Relaxed structures: Fr3IrF6

One point defect at a time was put into Fr3IrF6: F vacancy; Ir interstitial; O interstitial. The perfect cell has 30 atoms. Its lattice was held, and the atoms relaxed.

A neutral F vacancy in Fr3IrF6 (Fm-3m), 30-atom cell, spin-polarized, relaxed in r2SCAN:
{"group": "Fmm2", "cell": {"a": 9.707, "b": 29.122, "c": 9.707}, "sites": [["F", "4a", 0, 0, 0.4223], ["F", "8c", 0, 0.0698, 0.1835], ["F", "8c", 0, 0.0975, 0.6788], ["F", "8c", 0, 0.1591, 0.4464], ["F", "8c", 0, 0.1756, 0.8589], ["F", "8c", 0, 0.2354, 0.6283], ["F", "8d", 0.2104, 0, 0.1818], ["F", "16e", 0.2075, 0.1671, 0.6537], ["Fr", "4a", 0, 0, 0.728], ["Fr", "8b", 0.25, 0.25, 0.4014], ["Fr", "8c", 0, 0.1665, 0.1498], ["Fr", "16e", 0.2199, 0.0816, 0.4324], ["Ir", "4a", 0, 0, 0.1817], ["Ir", "8c", 0, 0.1668, 0.6539]]}

A neutral F vacancy in Fr3IrF6 (Fm-3m), 30-atom cell, spin-polarized, relaxed in PBEsol:
{"group": "Fmm2", "cell": {"a": 9.623, "b": 28.868, "c": 9.623}, "sites": [["F", "4a", 0, 0, 0.4304], ["F", "8c", 0, 0.0701, 0.1908], ["F", "8c", 0, 0.0975, 0.6812], ["F", "8c", 0, 0.1579, 0.4417], ["F", "8c", 0, 0.1774, 0.8553], ["F", "8c", 0, 0.2356, 0.6183], ["F", "8d", 0.2111, 0, 0.1896], ["F", "16e", 0.2086, 0.1674, 0.6496], ["Fr", "4a", 0, 0, 0.7359], ["Fr", "8b", 0.25, 0.25, 0.3966], ["Fr", "8c", 0, 0.1664, 0.1456], ["Fr", "16e", 0.2165, 0.0809, 0.4373], ["Ir", "4a", 0, 0, 0.1901], ["Ir", "8c", 0, 0.167, 0.6499]]}

A neutral Ir interstitial in Fr3IrF6 (Fm-3m), 30-atom cell, spin-polarized, relaxed in r2SCAN:
{"group": "C2/m", "cell": {"a": 9.707, "b": 9.707, "c": 15.349, "beta": 108.43}, "sites": [["F", "4g", 0, 0.2924, 0], ["F", "4i", 0.0421, 0.5, 0.1371], ["F", "4i", 0.0515, 0, 0.7049], ["F", "4i", 0.121, 0.5, 0.6625], ["F", "4i", 0.1419, 0, 0.1886], ["F", "4i", 0.1857, 0, 0.4596], ["F", "4i", 0.2152, 0.5, 0.018], ["F", "8j", 0.1636, 0.2071, 0.3209], ["Fr", "2a", 0, 0, 0], ["Fr", "4h", 0, 0.3135, 0.5], ["Fr", "4i", 0.1776, 0.5, 0.3295], ["Fr", "8j", 0.1632, 0.2534, 0.8388], ["Ir", "2b", 0, 0.5, 0], ["Ir", "2c", 0, 0, 0.5], ["Ir", "4i", 0.1638, 0, 0.3211]]}

A neutral Ir interstitial in Fr3IrF6 (Fm-3m), 30-atom cell, spin-polarized, relaxed in PBEsol:
{"group": "C2/m", "cell": {"a": 9.623, "b": 9.623, "c": 15.215, "beta": 108.43}, "sites": [["F", "4g", 0, 0.2913, 0], ["F", "4i", 0.0429, 0.5, 0.1379], ["F", "4i", 0.051, 0, 0.7228], ["F", "4i", 0.112, 0.5, 0.6518], ["F", "4i", 0.1602, 0, 0.1875], ["F", "4i", 0.1827, 0, 0.4565], ["F", "4i", 0.2161, 0.5, 0.0181], ["F", "8j", 0.1684, 0.2084, 0.3194], ["Fr", "2a", 0, 0, 0], ["Fr", "4h", 0, 0.3038, 0.5], ["Fr", "4i", 0.187, 0.5, 0.329], ["Fr", "8j", 0.1576, 0.2557, 0.8411], ["Ir", "2b", 0, 0.5, 0], ["Ir", "2c", 0, 0, 0.5], ["Ir", "4i", 0.168, 0, 0.3188]]}

A neutral O interstitial in Fr3IrF6 (Fm-3m), 30-atom cell, spin-polarized, relaxed in r2SCAN:
{"group": "C2/m", "cell": {"a": 9.707, "b": 9.707, "c": 15.349, "beta": 108.43}, "sites": [["F", "4g", 0, 0.2933, 0], ["F", "4i", 0.0152, 0, 0.7096], ["F", "4i", 0.0714, 0.5, 0.1373], ["F", "4i", 0.0895, 0.5, 0.6648], ["F", "4i", 0.1622, 0, 0.1839], ["F", "4i", 0.2055, 0.5, 0.001], ["F", "4i", 0.2442, 0, 0.4529], ["F", "8j", 0.1969, 0.2065, 0.3166], ["Fr", "2a", 0, 0, 0], ["Fr", "4h", 0, 0.2898, 0.5], ["Fr", "4i", 0.2237, 0.5, 0.3459], ["Fr", "8j", 0.1349, 0.2593, 0.8333], ["Ir", "2b", 0, 0.5, 0], ["Ir", "4i", 0.1981, 0, 0.3179], ["O", "2c", 0, 0, 0.5]]}

A neutral O interstitial in Fr3IrF6 (Fm-3m), 30-atom cell, spin-polarized, relaxed in PBEsol:
{"group": "C2/m", "cell": {"a": 9.623, "b": 9.623, "c": 15.215, "beta": 108.43}, "sites": [["F", "4g", 0, 0.293, 0], ["F", "4i", 0.0114, 0, 0.7118], ["F", "4i", 0.0753, 0.5, 0.1381], ["F", "4i", 0.0818, 0.5, 0.6631], ["F", "4i", 0.1725, 0, 0.1824], ["F", "4i", 0.2066, 0.5, 0.0005], ["F", "4i", 0.2416, 0, 0.4519], ["F", "8j", 0.2024, 0.2076, 0.3159], ["Fr", "2a", 0, 0, 0], ["Fr", "4h", 0, 0.289, 0.5], ["Fr", "4i", 0.23, 0.5, 0.3466], ["Fr", "8j", 0.1282, 0.2612, 0.8325], ["Ir", "2b", 0, 0.5, 0], ["Ir", "4i", 0.2034, 0, 0.317], ["O", "2c", 0, 0, 0.5]]}
